Relaxed structures: Fm-3m NaF(100) on C2/m Sc2Si2O7(010)

6 cells of NaF(100) on 2 of Sc2Si2O7(010), with [03-1] along [101]; the film is strained by −0.7% and −3.4% in the plane and +0.9% along its normal. The learned potential PET-MAD placed the film on the substrate, for up to three pairs of terminations. DFT then relaxed up to 6 Å on each side of the interface, with the rest of the substrate held and the rest of the film rigid, and the same atoms of each slab alone.

The interface (48 F, 48 Na, 70 O, 20 Sc and 20 Si atoms), relaxed in r2SCAN+rVV10:
206
Lattice="3.2479 6.3531 0 -6.1141 6.3531 0 0 0 51.84" pbc="T T F"
O 0.714 1.758 6.693
O -2.15 4.596 6.691
O -0.719 8.111 6.693
O -3.583 10.949 6.691
Sc -0.717 3.176 6.774
Sc -2.15 9.529 6.774
O -3.774 6.353 7.881
O 0.907 6.353 7.881
Si -2.99 4.953 8.019
Si 1.691 4.953 8.019
Si -4.556 7.753 8.02
Si 0.125 7.753 8.02
O -1.839 2.424 8.221
O 0.405 3.931 8.222
O -3.272 8.777 8.221
O -1.029 10.284 8.222
O 0.653 1.441 9.393
O -2.086 4.913 9.393
O -0.78 7.794 9.393
O -3.519 11.266 9.393
Sc -0.717 3.177 9.8
Sc -2.15 9.531 9.8
Sc 0 0.001 10.73
Sc -1.433 6.354 10.73
O -1.366 1.674 11.046
O -0.069 4.68 11.047
O -2.799 8.027 11.046
O -1.502 11.034 11.047
O -3.057 3.177 12.373
O 1.624 3.177 12.373
Si -3.807 4.601 12.373
Si 0.874 4.601 12.373
O -2.588 5.679 12.373
O 2.093 5.679 12.373
O -4.959 7.027 12.373
O -0.278 7.027 12.373
Si -3.74 8.105 12.373
Si 0.941 8.105 12.373
O -1.378 1.675 13.714
O -0.055 4.678 13.714
O -2.812 8.028 13.714
O -1.488 11.031 13.714
Sc 0 0 13.993
Sc -1.433 6.353 13.993
Sc -0.717 3.177 15.002
Sc -2.15 9.53 15.002
O 0.662 1.502 15.281
O -2.095 4.851 15.281
O -0.771 7.855 15.281
O -3.528 11.204 15.281
O -1.872 2.503 16.622
O 0.439 3.85 16.622
Si -3.024 4.929 16.622
Si 1.657 4.929 16.622
O -3.774 6.353 16.622
O 0.907 6.353 16.622
Si -4.523 7.778 16.622
Si 0.158 7.778 16.622
O -3.305 8.856 16.622
O -0.994 10.203 16.622
O 0.662 1.502 17.962
O -2.095 4.851 17.962
O -0.771 7.855 17.962
O -3.528 11.204 17.962
Sc -0.717 3.177 18.241
Sc -2.15 9.53 18.241
Sc 0 0 19.25
Sc -1.433 6.353 19.25
O -1.378 1.675 19.529
O -0.055 4.678 19.529
O -2.812 8.028 19.529
O -1.488 11.031 19.529
O -3.057 3.177 20.87
O 1.624 3.177 20.87
Si -3.807 4.601 20.87
Si 0.874 4.601 20.87
O -2.588 5.679 20.87
O 2.093 5.679 20.87
O -4.959 7.027 20.87
O -0.278 7.027 20.87
Si -3.74 8.105 20.87
Si 0.941 8.105 20.87
O -1.361 1.678 22.197
O -0.058 4.687 22.201
O -2.808 8.02 22.201
O -1.505 11.028 22.197
Sc 0 0 22.514
Sc -1.433 6.353 22.497
Sc -0.683 3.183 23.452
Sc -2.182 9.523 23.452
O 0.647 1.483 23.839
O -2.088 4.926 23.825
O -0.778 7.779 23.825
O -3.513 11.222 23.839
O -1.851 2.456 24.988
O -1.015 10.248 24.988
O 0.415 3.937 25.091
O -3.281 8.768 25.091
Si 1.724 4.933 25.232
Si -3.027 4.969 25.162
Si 0.162 7.735 25.161
Si -4.589 7.772 25.232
O -3.854 6.34 25.31
O 0.99 6.366 25.31
Sc -0.801 3.17 26.513
O -2.22 4.658 26.521
O -0.646 8.046 26.521
Sc -2.065 9.534 26.513
O 0.642 1.707 26.557
O -3.508 10.997 26.558
F -1.273 3.119 28.543
F -1.596 9.58 28.544
Na -2.928 4.821 28.708
Na 0.06 7.877 28.706
Na 0.182 1.446 28.897
Na -3.052 11.251 28.901
F 1.622 3.172 29.145
Na 0.188 4.875 29.125
F -4.522 6.204 29.137
F 1.652 6.493 29.137
Na -3.058 7.823 29.123
F -1.434 6.349 29.174
F 0.051 1.581 31.329
Na -1.475 3.143 31.319
F -3.003 4.699 31.258
Na -4.547 6.305 31.344
Na 1.677 6.392 31.345
F 0.133 7.998 31.259
Na -1.395 9.553 31.319
F -2.921 11.115 31.329
Na 1.622 3.171 31.369
F 0.085 4.753 31.367
Na -1.435 6.348 31.363
F -2.955 7.944 31.366
Na 0.038 1.578 33.637
F -1.496 3.164 33.631
Na -3.02 4.75 33.621
F -4.548 6.337 33.639
F -1.435 6.348 33.645
F 1.677 6.359 33.64
Na 0.15 7.946 33.621
F -1.374 9.533 33.631
Na -2.908 11.118 33.637
F 1.622 3.172 33.661
Na 0.094 4.758 33.651
Na -2.964 7.939 33.651
F 0.03 1.583 35.946
Na -1.499 3.172 35.946
Na 1.622 3.172 35.946
F -3.027 4.76 35.946
F 0.093 4.76 35.946
Na -4.556 6.348 35.946
Na -1.435 6.348 35.946
Na 1.685 6.348 35.946
F -2.964 7.937 35.946
F 0.157 7.937 35.946
Na -1.372 9.525 35.946
F -2.9 11.113 35.946
Na 0.03 1.583 38.24
F -1.499 3.172 38.24
F 1.622 3.172 38.24
Na -3.027 4.76 38.24
Na 0.093 4.76 38.24
F -4.556 6.348 38.24
F -1.435 6.348 38.24
F 1.685 6.348 38.24
Na -2.964 7.937 38.24
Na 0.157 7.937 38.24
F -1.372 9.525 38.24
Na -2.9 11.113 38.24
F 0.03 1.583 40.534
Na -1.499 3.172 40.534
Na 1.622 3.172 40.534
F -3.027 4.76 40.534
F 0.093 4.76 40.534
Na -4.556 6.348 40.534
Na -1.435 6.348 40.534
Na 1.685 6.348 40.534
F -2.964 7.937 40.534
F 0.157 7.937 40.534
Na -1.372 9.525 40.534
F -2.9 11.113 40.534
Na 0.036 1.587 42.844
F -1.491 3.175 42.837
Na -3.021 4.763 42.844
Na 0.099 4.763 42.844
F -4.548 6.352 42.837
F -1.427 6.352 42.837
F 1.693 6.352 42.837
Na -2.958 7.94 42.844
Na 0.163 7.94 42.844
F -4.485 9.528 42.837
F -1.364 9.528 42.837
Na -2.894 11.116 42.844
Na -1.498 3.169 45.133
Na -4.555 6.345 45.133
Na -1.434 6.345 45.133
Na 1.686 6.345 45.133
Na -4.491 9.522 45.133
Na -1.371 9.522 45.133
F 0.032 1.581 45.173
F -3.025 4.758 45.173
F 0.095 4.758 45.173
F -2.962 7.935 45.173
F 0.159 7.935 45.173
F -2.898 11.111 45.173

The strained slab of Fm-3m NaF(100) alone (48 F and 48 Na atoms), relaxed in r2SCAN+rVV10:
96
Lattice="3.2479 6.3531 0 -6.1141 6.3531 0 0 0 30.24" pbc="T T F"
F -4.558 6.346 7.05
Na 0.028 1.581 7.064
F -1.501 3.168 7.051
F 1.62 3.17 7.053
Na -3.029 4.757 7.067
Na 0.09 4.757 7.069
F -1.438 6.345 7.052
F 1.683 6.346 7.052
Na -2.966 7.934 7.069
Na 0.154 7.932 7.069
F -1.373 9.522 7.053
Na -2.902 11.11 7.068
F 0.027 1.582 9.369
Na -1.504 3.169 9.364
Na 1.619 3.169 9.37
F -3.03 4.759 9.368
F 0.09 4.758 9.37
Na -4.56 6.346 9.364
Na -1.438 6.347 9.365
Na 1.682 6.346 9.364
F -2.967 7.934 9.37
F 0.154 7.935 9.37
Na -1.375 9.523 9.366
F -2.903 11.112 9.37
Na 0.028 1.585 11.675
F -1.5 3.173 11.675
F 1.62 3.173 11.676
Na -3.028 4.761 11.674
Na 0.09 4.761 11.676
F -4.557 6.349 11.675
F -1.437 6.35 11.676
F 1.684 6.349 11.675
Na -2.966 7.937 11.676
Na 0.156 7.938 11.677
F -1.373 9.526 11.675
Na -2.902 11.114 11.675
F 0.028 1.585 13.981
Na -1.5 3.173 13.981
Na 1.621 3.173 13.981
F -3.029 4.762 13.981
F 0.092 4.762 13.981
Na -4.557 6.35 13.981
Na -1.437 6.35 13.981
Na 1.684 6.35 13.981
F -2.965 7.938 13.981
F 0.156 7.938 13.981
Na -1.373 9.527 13.981
F -2.901 11.115 13.981
Na 0.028 1.585 16.275
F -1.5 3.173 16.275
F 1.621 3.173 16.275
Na -3.029 4.762 16.275
Na 0.092 4.762 16.275
F -4.557 6.35 16.275
F -1.437 6.35 16.275
F 1.684 6.35 16.275
Na -2.965 7.938 16.275
Na 0.156 7.938 16.275
F -1.373 9.527 16.275
Na -2.901 11.115 16.275
F 0.028 1.585 18.569
Na -1.5 3.173 18.569
Na 1.621 3.173 18.569
F -3.029 4.762 18.569
F 0.092 4.762 18.569
Na -4.557 6.35 18.569
Na -1.437 6.35 18.569
Na 1.684 6.35 18.569
F -2.965 7.938 18.569
F 0.156 7.938 18.569
Na -1.373 9.527 18.569
F -2.901 11.115 18.569
Na 0.035 1.588 20.879
F -1.492 3.177 20.871
Na -3.022 4.765 20.879
Na 0.098 4.765 20.879
F -4.549 6.353 20.871
F -1.429 6.353 20.871
F 1.692 6.353 20.871
Na -2.959 7.941 20.879
Na 0.162 7.941 20.879
F -4.486 9.53 20.871
F -1.365 9.53 20.871
Na -2.895 11.118 20.879
F 0.03 1.583 23.208
Na -1.499 3.17 23.167
Na 1.622 3.17 23.167
F -3.027 4.76 23.208
F 0.094 4.76 23.208
Na -4.556 6.347 23.167
Na -1.436 6.347 23.167
Na 1.685 6.347 23.167
F -2.963 7.936 23.208
F 0.158 7.936 23.208
Na -1.372 9.524 23.167
F -2.899 11.113 23.208
